Relaxed structures: P6/mmm YSi2(11-20) on Pca21 ZrO2(110)

4 cells of YSi2(11-20) on 3 of ZrO2(110), with [1-100] along [1-10]; the film is strained by +3.8% and −4.1% in the plane and −0.6% along its normal. The learned potential PET-MAD placed the film on the substrate, for up to three pairs of terminations. DFT then relaxed up to 6 Å on each side of the interface, with the rest of the substrate held and the rest of the film rigid, and the same atoms of each slab alone.

The interface (120 O, 48 Si, 24 Y and 60 Zr atoms), relaxed in r2SCAN+rVV10:
252
Lattice="0 7.3101 0 -15.2562 0 0 0 0 43.2" pbc="T T F"
O -11.815 0.464 7.088
O -6.729 0.464 7.088
O -1.644 0.464 7.088
O -14.041 3.359 7.055
O -8.956 3.359 7.055
O -3.87 3.359 7.055
O -11.404 3.262 7.263
O -6.319 3.262 7.263
O -1.233 3.262 7.263
Zr -10.238 1.582 7.536
Zr -5.152 1.582 7.536
Zr -0.067 1.582 7.536
Zr -15.219 4.946 7.504
Zr -10.133 4.946 7.504
Zr -5.048 4.946 7.504
O -14.4 6.869 7.597
O -9.315 6.869 7.597
O -4.23 6.869 7.597
O -11.944 5.369 8.417
O -6.859 5.369 8.417
O -1.773 5.369 8.417
Zr -12.703 3.383 8.84
Zr -7.617 3.383 8.84
Zr -2.532 3.383 8.84
Zr -12.686 7.21 8.853
Zr -7.601 7.21 8.853
Zr -2.515 7.21 8.853
O -13.976 1.692 9.165
O -8.891 1.692 9.165
O -3.805 1.692 9.165
O -11.411 1.618 9.285
O -6.326 1.618 9.285
O -1.24 1.618 9.285
O -14.484 4.556 9.277
O -9.399 4.556 9.277
O -4.314 4.556 9.277
O -11.994 3.972 10.707
O -6.909 3.972 10.707
O -1.823 3.972 10.707
O -13.992 6.861 10.658
O -8.907 6.861 10.658
O -3.821 6.861 10.658
O -11.445 6.755 10.821
O -6.36 6.755 10.821
O -1.275 6.755 10.821
Zr -15.226 1.262 10.972
Zr -10.14 1.262 10.972
Zr -5.055 1.262 10.972
Zr -10.188 5.088 11.116
Zr -5.103 5.088 11.116
Zr -0.018 5.088 11.116
O -14.544 3.098 11.572
O -9.458 3.098 11.572
O -4.373 3.098 11.572
O -12.004 1.59 12.023
O -6.919 1.59 12.023
O -1.833 1.59 12.023
Zr -12.705 6.93 12.536
Zr -7.62 6.93 12.536
Zr -2.534 6.93 12.536
Zr -12.705 3.395 12.661
Zr -7.62 3.395 12.661
Zr -2.534 3.395 12.661
O -13.985 5.247 12.787
O -8.899 5.247 12.787
O -3.814 5.247 12.787
O -14.547 0.697 12.882
O -9.462 0.697 12.882
O -4.376 0.697 12.882
O -11.442 5.114 12.915
O -6.357 5.114 12.915
O -1.271 5.114 12.915
O -13.985 3.077 14.332
O -8.899 3.077 14.332
O -3.814 3.077 14.332
O -12.004 0.184 14.365
O -6.919 0.184 14.365
O -1.833 0.184 14.365
O -11.442 2.944 14.46
O -6.357 2.944 14.46
O -1.271 2.944 14.46
Zr -15.248 4.796 14.586
Zr -10.163 4.796 14.586
Zr -5.077 4.796 14.586
Zr -15.248 1.261 14.711
Zr -10.163 1.261 14.711
Zr -5.077 1.261 14.711
O -14.547 6.601 15.223
O -9.462 6.601 15.223
O -4.376 6.601 15.223
O -12.004 5.098 15.676
O -6.919 5.098 15.676
O -1.833 5.098 15.676
Zr -12.705 3.129 16.188
Zr -7.62 3.129 16.188
Zr -2.534 3.129 16.188
Zr -12.705 6.904 16.313
Zr -7.62 6.904 16.313
Zr -2.534 6.904 16.313
O -13.985 1.446 16.439
O -8.899 1.446 16.439
O -3.814 1.446 16.439
O -14.547 4.205 16.534
O -9.462 4.205 16.534
O -4.376 4.205 16.534
O -11.442 1.312 16.567
O -6.357 1.312 16.567
O -1.271 1.312 16.567
O -12.004 3.693 18.017
O -6.919 3.693 18.017
O -1.833 3.693 18.017
O -13.985 6.585 17.984
O -8.899 6.585 17.984
O -3.814 6.585 17.984
O -11.442 6.452 18.112
O -6.357 6.452 18.112
O -1.271 6.452 18.112
Zr -15.248 0.994 18.238
Zr -10.163 0.994 18.238
Zr -5.077 0.994 18.238
Zr -15.248 4.769 18.363
Zr -10.163 4.769 18.363
Zr -5.077 4.769 18.363
O -14.547 2.799 18.876
O -9.462 2.799 18.876
O -4.376 2.799 18.876
O -12 1.285 19.316
O -6.922 1.293 19.307
O -1.84 1.294 19.319
Zr -12.72 6.624 19.81
Zr -7.621 6.642 19.836
Zr -2.546 6.638 19.823
Zr -12.689 3.099 19.936
Zr -7.616 3.103 19.942
Zr -2.537 3.112 19.953
O -13.98 4.943 20.087
O -8.899 4.968 20.066
O -3.831 4.959 20.097
O -14.549 0.381 20.176
O -9.42 0.436 20.205
O -4.366 0.43 20.238
O -11.441 4.827 20.228
O -6.359 4.815 20.235
O -1.295 4.831 20.209
O -13.96 2.711 21.554
O -8.887 2.855 21.624
O -11.946 7.161 21.632
O -6.324 2.631 21.71
O -1.264 2.647 21.7
O -11.432 2.663 21.727
O -3.793 2.804 21.686
O -6.832 7.152 21.671
O -1.794 7.188 21.66
Zr -15.242 4.478 21.932
Zr -10.19 4.511 21.916
Zr -5.092 4.51 21.922
Zr -15.24 0.987 22.012
Zr -10.175 0.996 22.037
Zr -5.064 0.969 22.128
O -14.532 6.317 22.517
O -9.431 6.278 22.516
O -4.342 6.294 22.584
O -1.849 4.785 23.034
O -11.954 4.798 23.101
O -6.879 4.793 23.071
Zr -7.627 2.817 23.38
Zr -2.492 2.82 23.428
Zr -12.794 2.862 23.4
Zr -12.737 6.675 23.483
Zr -7.661 6.659 23.533
Zr -2.508 6.67 23.515
O -8.854 1.135 23.552
O -13.983 1.122 23.693
O -14.554 3.812 23.675
O -3.74 1.134 23.804
O -11.495 1.048 23.903
O -6.46 1.077 23.931
O -1.245 1.092 23.869
O -4.407 3.84 23.889
O -9.45 3.858 23.872
Si -5.082 3.663 25.465
Si -9.33 3.623 25.581
Y -15.079 1.186 25.729
Si -5.448 6.008 26.038
Y -11.095 1.122 26.128
Si -13.039 3.534 26.139
Si -1.711 3.561 26.094
Si -13.087 5.979 26.129
Si -1.607 5.989 26.088
Si -9.135 6.064 26.058
Y -3.6 1.113 26.249
Y -7.212 1.237 26.209
Si -9.209 2.396 28.013
Si -13.072 2.285 28.067
Si -1.596 2.304 28.052
Si -5.394 2.404 28.062
Y -14.957 4.725 28.116
Y -11.078 4.734 28.063
Y -7.311 4.719 28.14
Y -3.539 4.761 28.14
Si -13.066 7.217 28.066
Si -9.178 7.228 28.087
Si -5.434 7.174 28.099
Si -1.595 7.212 28.057
Y -14.95 1.063 30.055
Y -11.117 1.072 30.065
Y -7.312 1.076 30.103
Y -3.505 1.077 30.082
Si -13.015 3.501 30.091
Si -9.218 3.472 30.096
Si -5.412 3.495 30.107
Si -1.606 3.504 30.091
Si -13.01 5.917 30.068
Si -9.204 5.898 30.07
Si -5.438 5.911 30.089
Si -1.607 5.928 30.07
Si -13.034 2.235 32.073
Si -9.22 2.235 32.073
Si -5.406 2.235 32.073
Si -1.592 2.235 32.073
Y -14.941 4.701 32.082
Y -11.127 4.701 32.082
Y -7.312 4.701 32.082
Y -3.498 4.701 32.082
Si -13.03 7.163 32.072
Si -9.216 7.163 32.072
Si -5.402 7.163 32.072
Si -1.588 7.163 32.072
Y -14.941 1.045 34.089
Y -11.127 1.045 34.089
Y -7.313 1.045 34.089
Y -3.499 1.045 34.089
Si -13.033 3.446 34.081
Si -9.219 3.446 34.081
Si -5.404 3.446 34.081
Si -1.59 3.446 34.081
Si -13.034 5.954 34.077
Si -9.22 5.954 34.077
Si -5.406 5.954 34.077
Si -1.592 5.954 34.077
Y -14.942 4.707 35.917
Y -11.128 4.707 35.917
Y -7.314 4.707 35.917
Y -3.5 4.707 35.917
Si -13.035 7.09 36.145
Si -9.221 7.09 36.145
Si -5.407 7.09 36.145
Si -1.593 7.09 36.145
Si -13.032 2.313 36.15
Si -9.218 2.313 36.15
Si -5.404 2.313 36.15
Si -1.59 2.313 36.15

The strained slab of P6/mmm YSi2(11-20) alone (48 Si and 24 Y atoms), relaxed in r2SCAN+rVV10:
72
Lattice="0 7.3101 0 -15.2562 0 0 0 0 24" pbc="T T F"
Si -13.024 3.466 6.933
Si -9.209 3.466 6.933
Si -5.396 3.466 6.933
Si -1.581 3.466 6.933
Si -13.024 5.963 6.933
Si -9.21 5.963 6.932
Si -5.396 5.963 6.932
Si -1.582 5.963 6.932
Y -14.931 1.059 7.149
Y -11.117 1.06 7.149
Y -7.303 1.059 7.149
Y -3.489 1.06 7.149
Si -13.024 2.302 8.993
Si -9.21 2.302 8.993
Si -5.396 2.302 8.993
Si -1.582 2.302 8.993
Y -14.931 4.713 9.005
Y -11.117 4.715 9.005
Y -7.303 4.713 9.005
Y -3.489 4.714 9.005
Si -13.024 7.126 8.994
Si -9.209 7.126 8.994
Si -5.396 7.126 8.994
Si -1.582 7.126 8.994
Y -14.93 1.058 10.99
Y -11.116 1.057 10.989
Y -7.302 1.058 10.99
Y -3.488 1.058 10.99
Si -13.023 3.51 11.011
Si -9.21 3.51 11.011
Si -5.395 3.51 11.011
Si -1.581 3.51 11.011
Si -13.024 5.915 11.009
Si -9.21 5.915 11.009
Si -5.396 5.915 11.009
Si -1.582 5.915 11.009
Si -13.024 2.247 12.99
Si -9.21 2.247 12.99
Si -5.396 2.247 12.99
Si -1.582 2.247 12.99
Y -14.931 4.713 12.999
Y -11.117 4.713 12.999
Y -7.303 4.713 12.999
Y -3.489 4.713 12.999
Si -13.021 7.175 12.989
Si -9.207 7.175 12.989
Si -5.393 7.175 12.989
Si -1.579 7.175 12.989
Y -14.932 1.057 15.006
Y -11.118 1.057 15.006
Y -7.304 1.057 15.006
Y -3.49 1.057 15.006
Si -13.023 3.459 14.998
Si -9.209 3.459 14.998
Si -5.395 3.459 14.998
Si -1.581 3.459 14.998
Si -13.025 5.966 14.994
Si -9.211 5.966 14.994
Si -5.397 5.966 14.994
Si -1.583 5.966 14.994
Y -14.933 4.72 16.835
Y -11.119 4.72 16.835
Y -7.305 4.72 16.835
Y -3.491 4.72 16.835
Si -13.023 2.326 17.067
Si -9.209 2.326 17.067
Si -5.395 2.326 17.067
Si -1.581 2.326 17.067
Si -13.026 7.102 17.063
Si -9.211 7.102 17.063
Si -5.397 7.102 17.063
Si -1.583 7.102 17.063

The interface (120 O, 48 Si, 24 Y and 60 Zr atoms), relaxed in r2SCAN+rVV10:
252
Lattice="0 7.3101 0 -15.2562 0 0 0 0 43.2" pbc="T T F"
O -12.434 5.507 6.669
O -7.349 5.507 6.669
O -2.263 5.507 6.669
Zr -12.903 3.627 7.436
Zr -7.817 3.627 7.436
Zr -2.732 3.627 7.436
O -11.403 1.583 7.539
O -6.318 1.583 7.539
O -1.233 1.583 7.539
O -13.885 1.667 7.557
O -8.799 1.667 7.557
O -3.714 1.667 7.557
Zr -12.634 7.285 7.6
Zr -7.548 7.285 7.6
Zr -2.463 7.285 7.6
O -14.683 4.38 7.7
O -9.598 4.38 7.7
O -4.513 4.38 7.7
O -12.092 4.057 9.139
O -7.006 4.057 9.139
O -1.921 4.057 9.139
O -14.012 6.842 9.056
O -8.927 6.842 9.056
O -3.842 6.842 9.056
Zr -15.24 1.344 9.174
Zr -10.154 1.344 9.174
Zr -5.069 1.344 9.174
O -11.436 6.774 9.232
O -6.351 6.774 9.232
O -1.265 6.774 9.232
Zr -15.248 5.056 9.495
Zr -10.163 5.056 9.495
Zr -5.078 5.056 9.495
O -14.591 3.089 10.018
O -9.506 3.089 10.018
O -4.421 3.089 10.018
O -12.044 1.618 10.383
O -6.958 1.618 10.383
O -1.873 1.618 10.383
Zr -12.736 6.98 10.972
Zr -7.651 6.98 10.972
Zr -2.566 6.98 10.972
Zr -12.722 3.383 11.101
Zr -7.636 3.383 11.101
Zr -2.551 3.383 11.101
O -13.982 5.254 11.208
O -8.896 5.254 11.208
O -3.811 5.254 11.208
O -14.555 0.701 11.278
O -9.469 0.701 11.278
O -4.384 0.701 11.278
O -11.444 5.104 11.324
O -6.359 5.104 11.324
O -1.274 5.104 11.324
O -13.985 3.077 12.74
O -8.899 3.077 12.74
O -3.814 3.077 12.74
O -12.004 0.184 12.773
O -6.919 0.184 12.773
O -1.833 0.184 12.773
O -11.442 2.944 12.868
O -6.357 2.944 12.868
O -1.271 2.944 12.868
Zr -15.248 4.796 12.994
Zr -10.163 4.796 12.994
Zr -5.077 4.796 12.994
Zr -15.248 1.261 13.119
Zr -10.163 1.261 13.119
Zr -5.077 1.261 13.119
O -14.547 6.601 13.631
O -9.462 6.601 13.631
O -4.376 6.601 13.631
O -12.004 5.098 14.084
O -6.919 5.098 14.084
O -1.833 5.098 14.084
Zr -12.705 3.129 14.596
Zr -7.62 3.129 14.596
Zr -2.534 3.129 14.596
Zr -12.705 6.904 14.721
Zr -7.62 6.904 14.721
Zr -2.534 6.904 14.721
O -13.985 1.446 14.847
O -8.899 1.446 14.847
O -3.814 1.446 14.847
O -14.547 4.205 14.942
O -9.462 4.205 14.942
O -4.376 4.205 14.942
O -11.442 1.312 14.975
O -6.357 1.312 14.975
O -1.271 1.312 14.975
O -12.004 3.693 16.425
O -6.919 3.693 16.425
O -1.833 3.693 16.425
O -13.985 6.585 16.392
O -8.899 6.585 16.392
O -3.814 6.585 16.392
O -11.442 6.452 16.52
O -6.357 6.452 16.52
O -1.271 6.452 16.52
Zr -15.248 0.994 16.646
Zr -10.163 0.994 16.646
Zr -5.077 0.994 16.646
Zr -15.248 4.769 16.771
Zr -10.163 4.769 16.771
Zr -5.077 4.769 16.771
O -14.547 2.799 17.284
O -9.462 2.799 17.284
O -4.376 2.799 17.284
O -12.004 1.297 17.736
O -6.919 1.297 17.736
O -1.833 1.297 17.736
Zr -12.705 6.637 18.248
Zr -7.62 6.637 18.248
Zr -2.534 6.637 18.248
Zr -12.705 3.102 18.373
Zr -7.62 3.102 18.373
Zr -2.534 3.102 18.373
O -13.985 4.954 18.499
O -8.899 4.954 18.499
O -3.814 4.954 18.499
O -14.547 0.403 18.594
O -9.462 0.403 18.594
O -4.376 0.403 18.594
O -11.442 4.821 18.627
O -6.357 4.821 18.627
O -1.271 4.821 18.627
O -13.978 2.765 20.031
O -8.901 2.757 20.011
O -11.443 2.639 20.146
O -3.795 2.788 20.066
O -12.012 7.198 20.085
O -6.929 7.216 20.083
O -1.841 7.171 20.104
O -6.342 2.643 20.155
O -1.284 2.687 20.195
Zr -15.234 4.485 20.271
Zr -10.15 4.482 20.26
Zr -5.1 4.501 20.282
Zr -10.157 0.95 20.412
Zr -5.099 0.953 20.419
Zr -0.027 0.954 20.403
O -14.564 6.299 20.894
O -9.509 6.286 20.936
O -4.368 6.295 20.921
O -6.958 4.823 21.293
O -11.98 4.773 21.433
O -1.661 4.806 21.677
Zr -12.698 2.84 21.885
Zr -7.621 2.836 21.914
Zr -2.568 2.854 21.979
Zr -12.719 6.6 22.051
Zr -7.644 6.574 22.093
Zr -2.581 6.65 22.127
O -13.993 1.145 22.155
O -8.902 1.11 22.162
O -3.836 1.15 22.204
O -14.532 3.846 22.189
O -9.529 3.822 22.18
O -4.392 3.897 22.229
O -6.375 1.042 22.31
O -11.457 1.08 22.316
O -1.298 1.098 22.298
O -7.029 3.573 23.591
O -14.096 6.234 23.578
Zr -0.308 4.582 23.723
O -11.484 6.242 23.686
O -8.999 6.212 23.698
O -6.387 6.247 23.741
O -3.905 6.234 23.655
Zr -15.204 0.592 23.827
Zr -10.159 0.56 23.848
O -12.209 3.405 23.818
O -1.33 6.388 23.83
Zr -5.102 0.558 23.888
O -1.987 3.363 23.899
Zr -10.36 4.492 23.854
Zr -5.255 4.48 23.951
O -9.764 2.504 24.566
O -4.891 2.486 24.608
O -14.941 2.567 24.693
Y -13.039 2.985 25.821
Y -1.54 2.773 26.238
Si -7.289 0.2 26.419
Si -3.255 0.198 26.408
Si -14.201 0.162 26.485
Si -11.562 0.215 26.461
Si -7.229 5.005 26.48
Si -3.477 5.069 26.453
Si -14.892 5.21 26.497
Y -9.136 2.616 26.613
Si -11.012 5.139 26.571
Y -5.325 2.569 26.709
Si -14.844 1.381 28.39
Si -3.347 1.391 28.441
Si -14.854 3.778 28.363
Si -11.117 1.356 28.472
Si -7.236 1.355 28.504
Si -11.105 3.773 28.454
Si -3.384 3.842 28.461
Si -7.231 3.858 28.529
Y -1.517 6.249 28.532
Y -9.118 6.277 28.532
Y -5.317 6.298 28.522
Y -12.938 6.092 28.666
Si -14.848 0.12 30.468
Si -11.046 0.103 30.502
Si -7.224 0.151 30.504
Si -3.404 0.164 30.475
Y -12.967 2.566 30.488
Y -9.146 2.58 30.476
Y -5.306 2.596 30.489
Y -1.49 2.581 30.452
Si -14.898 4.97 30.467
Si -10.987 4.98 30.494
Si -7.224 5.065 30.522
Si -3.406 5.052 30.491
Si -14.851 1.398 32.469
Si -11.037 1.398 32.469
Si -7.223 1.398 32.469
Si -3.409 1.398 32.469
Si -14.855 3.78 32.471
Si -11.041 3.78 32.471
Si -7.227 3.78 32.471
Si -3.413 3.78 32.471
Y -12.948 6.247 32.48
Y -9.134 6.247 32.48
Y -5.32 6.247 32.48
Y -1.506 6.247 32.48
Si -14.856 0.189 34.475
Si -11.042 0.189 34.475
Si -7.228 0.189 34.475
Si -3.413 0.189 34.475
Y -12.948 2.59 34.487
Y -9.134 2.59 34.487
Y -5.32 2.59 34.487
Y -1.506 2.59 34.487
Si -14.854 4.992 34.479
Si -11.04 4.992 34.479
Si -7.226 4.992 34.479
Si -3.412 4.992 34.479
Y -12.95 6.252 36.315
Y -9.136 6.252 36.315
Y -5.321 6.252 36.315
Y -1.507 6.252 36.315
Si -14.856 1.325 36.543
Si -11.042 1.325 36.543
Si -7.228 1.325 36.543
Si -3.414 1.325 36.543
Si -14.853 3.859 36.548
Si -11.039 3.859 36.548
Si -7.225 3.859 36.548
Si -3.411 3.859 36.548
